Tetragonal Sc2FeGa4Sn2 from first principles

Sc2FeGa4Sn2 was built from Sc2FeAl4Si2 (I4/mmm; itself a constructed crystal) by replacing Si by Sn, then replacing Al by Ga.

We optimised the atoms and lattice with plane-wave PBEsol, keeping the symmetry. For comparison we relaxed it with the hybrid HSE06, the machine-learned potential MACE-MPA-0 and r2SCAN.

Computing times, on virtual CPUs of a shared AMD EPYC server
Method | k-points | One run
PBEsol | 7×7×7 | 43 s on 1 CPU
r2SCAN | 7×7×7 | 46 s on 1 CPU
HSE06 | 7×7×7 | 1.7 min on 8 CPUs
MACE-MPA-0 | n/a | under 1 s on 1 CPU
PBEsol+DMFT (w2dynamics) | 8×8×8 | not given
One run is the wall time to compute the 9-atom cell from scratch, at fixed geometry with those k-points, plus any analysis of its bands, orbitals and charges, which differs between methods. DMFT's k-points and times are for primitive cells, which can have fewer atoms, and one run covers its bands and all the iterations of its loop.

The properties listed below are for a state with no moment on Fe. HSE06 tends to make a metal's bands too wide and its moments too large, so a GGA is often nearer to measurement. The density of states is a broadened average over interpolated bands, and can be 20% or more from the value at the Fermi level itself.

Tetragonal, I4/mmm (No. 139), with a = 4.181 Å, c = 19.007 Å
Ga 8g (0, 1/2, 0.0660)
Sn 4e (0, 0, 0.3188)
Sc 4e (0, 0, 0.1649)
Fe 2a (0, 0, 0)

Formation energy (eV/atom): PBEsol gives −0.483, HSE06 gives −0.303, MACE-MPA-0 gives −0.390, r2SCAN gives −0.393
Volume per atom (Å³): PBEsol gives 18.46, HSE06 gives 18.87, MACE-MPA-0 gives 19.34, r2SCAN gives 18.88
Bulk modulus (GPa): PBEsol gives 88, r2SCAN gives 87
Density of states at E_F (states/eV per atom): PBEsol gives 0.27, HSE06 gives 0.20, r2SCAN gives 0.24
Shear modulus (GPa): PBEsol gives 29, r2SCAN gives 35
Highest phonon at Γ (cm⁻¹): PBEsol gives 289, MACE-MPA-0 gives 238, r2SCAN gives 284

It has no band gap in PBEsol, and the states at the Fermi level are mainly Fe d and Sc d. It has none in HSE06 either. Dynamical mean-field theory (PBEsol+DMFT in w2dynamics; U = 6.6 eV and J = 0.82 eV on Fe d) describes the paramagnet at 600 K. Such results depend on U and J. The paramagnet is a Fermi liquid. It has a mass enhancement of 1.2 and no large unscreened d moment.

At 0 K, PBEsol finds no imaginary vibration at the zone centre, though MACE-MPA-0 finds almost no stiffness against one strain.